Relaxed point defects in TiO2 (Cmcm)

Each is one defect in a periodic cell, named by the atoms that it adds and removes. Nearby atoms may have rearranged, and its site needn't be the most stable one. Unless it was free, the lattice is the bulk crystal's, which may come from another functional.

One interstitial O atom (O161Ti80, charge -2), loosely relaxed in r2SCAN:
241
Lattice="-13.0839 -6.083 0 -7.4765 0 12.5567 -11.2148 12.1661 0" pbc="T T T"
O -13.049 -5.129 0.812
O -18.679 0.97 0.822
O -14.95 0.967 0.814
O -11.216 0.969 0.819
O -7.478 0.972 0.821
O -3.739 0.972 0.816
O -20.592 7.042 0.818
O -16.819 7.058 0.818
O -13.097 7.057 0.815
O -9.383 7.067 0.836
O -11.262 9.254 0.822
O -20.521 3.183 0.868
O -16.817 3.16 0.939
O -14.957 9.248 0.941
O -14.95 -2.944 0.962
O -11.215 -2.937 0.961
O -7.479 -2.938 0.967
O -13.088 3.146 0.961
O -9.347 3.145 0.961
O -5.607 3.147 0.964
Ti -13.081 -3.321 1.339
Ti -9.346 -3.315 1.345
O -16.82 -1.309 1.263
O -13.084 -1.313 1.26
O -9.35 -1.311 1.266
O -5.615 -1.303 1.265
Ti -18.694 -0.809 1.335
Ti -14.949 -0.819 1.331
Ti -11.217 -0.82 1.334
Ti -7.482 -0.818 1.339
Ti -3.736 -0.819 1.34
Ti -18.705 2.797 1.338
Ti -14.965 2.79 1.328
Ti -11.223 2.791 1.335
Ti -7.481 2.793 1.342
Ti -3.738 2.785 1.342
O -18.68 4.795 1.252
O -14.948 4.78 1.26
O -11.219 4.777 1.255
O -7.478 4.783 1.265
Ti -20.566 5.231 1.339
Ti -16.821 5.267 1.332
Ti -13.085 5.276 1.33
Ti -9.353 5.286 1.33
Ti -16.811 8.872 1.35
Ti -13.059 8.882 1.346
O -13.087 10.877 1.275
O -22.424 4.674 1.413
Ti -24.277 5.226 1.351
Ti -9.318 8.762 1.727
O -16.818 -3.51 3.138
O -13.079 -3.51 3.137
O -18.687 -0.655 3.139
O -14.953 -0.653 3.137
O -11.223 -0.651 3.138
O -7.485 -0.651 3.142
O -3.759 -0.643 3.142
O -21.275 2.28 3.14
O -18.571 2.625 3.136
O -14.963 2.581 3.131
O -11.214 2.58 3.134
O -7.471 2.58 3.138
O -16.811 5.441 3.139
O -13.08 5.436 3.137
O -9.363 5.415 3.139
O -24.357 5.532 3.138
O -20.491 5.451 3.139
O -20.557 8.653 3.141
O -16.805 8.67 3.147
O -13.187 8.69 3.142
O -10.497 8.783 3.139
Ti -22.402 2.677 4.553
Ti -16.822 -3.299 4.934
Ti -13.08 -3.322 4.936
Ti -18.695 -0.809 4.942
Ti -14.95 -0.821 4.94
Ti -11.218 -0.821 4.942
Ti -7.483 -0.82 4.949
Ti -18.706 2.796 4.928
Ti -14.964 2.788 4.926
Ti -11.219 2.79 4.929
Ti -7.481 2.792 4.934
O -22.423 4.672 4.866
Ti -24.277 5.224 4.925
Ti -20.566 5.229 4.94
Ti -16.822 5.271 4.943
Ti -13.087 5.277 4.941
Ti -9.354 5.285 4.946
Ti -20.557 8.851 4.942
Ti -16.811 8.875 4.949
Ti -13.062 8.883 4.942
Ti -14.951 11.344 4.947
O -16.821 -1.309 5.014
O -13.085 -1.314 5.014
O -9.351 -1.31 5.014
O -18.679 4.792 5.025
O -14.949 4.777 5.011
O -11.22 4.776 5.02
O -7.478 4.783 5.014
O -16.83 10.866 5.021
O -13.086 10.876 5.006
O -18.692 -2.935 5.314
O -14.951 -2.944 5.311
O -11.216 -2.936 5.313
O -13.088 3.144 5.312
O -9.348 3.146 5.315
O -16.816 3.157 5.339
O -18.693 9.229 5.312
O -14.958 9.249 5.339
O -22.463 0.982 5.445
O -20.519 3.179 5.412
O -16.825 -5.111 5.462
O -18.676 0.971 5.457
O -14.95 0.967 5.456
O -11.215 0.971 5.455
O -7.479 0.974 5.458
O -24.343 3.167 5.458
O -24.264 7.035 5.461
O -20.59 7.038 5.459
O -16.817 7.057 5.467
O -13.096 7.054 5.464
O -18.685 -0.974 7.093
O -14.95 -0.977 7.093
O -11.213 -0.969 7.093
O -7.482 -0.969 7.097
O -24.255 5.123 7.103
O -20.599 5.12 7.102
O -16.814 5.114 7.104
O -13.093 5.108 7.096
O -9.346 5.116 7.085
O -14.956 11.2 7.105
O -16.822 -3.146 7.239
O -13.086 -3.145 7.232
O -14.945 2.925 7.243
O -11.214 2.935 7.238
O -7.477 2.939 7.239
O -20.565 9.019 7.233
O -18.672 2.92 7.263
O -16.83 9.019 7.263
O -13.103 9.002 7.271
O -22.426 2.908 7.396
O -18.692 -4.776 7.538
O -14.951 -4.78 7.53
O -20.548 1.283 7.524
O -16.808 1.296 7.544
O -13.077 1.301 7.538
O -9.344 1.31 7.535
O -18.699 7.385 7.549
Ti -16.82 -5.269 7.614
Ti -18.691 -2.786 7.62
Ti -14.951 -2.792 7.621
Ti -11.214 -2.786 7.624
Ti -22.433 0.839 7.607
Ti -18.684 0.818 7.611
Ti -14.945 0.812 7.612
Ti -11.208 0.817 7.609
Ti -7.476 0.815 7.613
O -24.31 1.28 7.551
Ti -24.288 3.285 7.571
Ti -20.575 3.285 7.579
Ti -16.822 3.296 7.62
Ti -13.085 3.298 7.618
Ti -9.346 3.309 7.614
Ti -24.293 6.896 7.607
Ti -20.565 6.899 7.613
Ti -16.826 6.9 7.627
Ti -13.092 6.902 7.618
O -22.433 7.398 7.552
O -14.965 7.384 7.556
Ti -18.696 9.381 7.659
Ti -14.95 9.381 7.655
O -18.694 -2.573 9.416
O -14.96 -2.582 9.417
O -11.239 -2.567 9.415
O -22.412 0.624 9.41
O -18.678 0.641 9.416
O -14.939 0.645 9.418
O -11.208 0.657 9.415
O -7.477 0.663 9.414
O -24.345 3.511 9.404
O -20.507 3.503 9.404
O -16.811 3.506 9.422
O -13.084 3.501 9.417
O -9.351 3.507 9.414
O -24.313 6.747 9.415
O -20.574 6.731 9.415
O -16.827 6.715 9.427
O -13.093 6.711 9.421
O -28.035 6.75 9.417
O -18.751 9.596 9.429
O -14.919 9.593 9.436
Ti -22.429 -2.787 11.21
Ti -18.69 -2.783 11.213
Ti -14.953 -2.79 11.217
Ti -22.425 0.816 11.208
Ti -18.688 0.819 11.217
Ti -14.953 0.816 11.222
Ti -11.213 0.815 11.221
Ti -7.471 0.814 11.225
Ti -24.304 3.297 11.178
Ti -20.558 3.3 11.182
Ti -16.822 3.31 11.218
Ti -13.083 3.299 11.214
Ti -28.043 6.898 11.226
Ti -24.305 6.895 11.218
Ti -20.57 6.9 11.218
Ti -16.83 6.923 11.228
Ti -13.08 6.902 11.22
Ti -22.431 9.377 11.216
O -18.692 -4.766 11.28
O -24.289 1.295 11.275
O -20.553 1.301 11.285
O -16.817 1.307 11.293
O -13.082 1.306 11.296
O -9.343 1.303 11.298
Ti -28.052 3.285 11.256
O -26.177 7.386 11.303
O -22.445 7.385 11.289
O -18.708 7.369 11.291
O -14.948 7.368 11.313
Ti -18.68 9.369 11.265
O -16.824 8.995 11.442
O -20.561 -3.143 11.594
O -16.824 -3.143 11.598
O -26.155 2.917 11.577
O -22.423 2.927 11.572
O -18.686 2.932 11.597
O -14.95 2.935 11.598
O -11.214 2.935 11.593
O -24.308 9.019 11.593
O -20.584 9.009 11.562
O -22.428 -0.975 11.738
O -18.689 -0.969 11.738
O -14.958 -0.971 11.74
O -11.22 -0.966 11.734
O -28.077 5.123 11.732
O -24.291 5.115 11.73
O -20.567 5.109 11.734
O -13.078 5.108 11.743
O -18.648 11.209 11.73
O -16.822 5.118 11.75
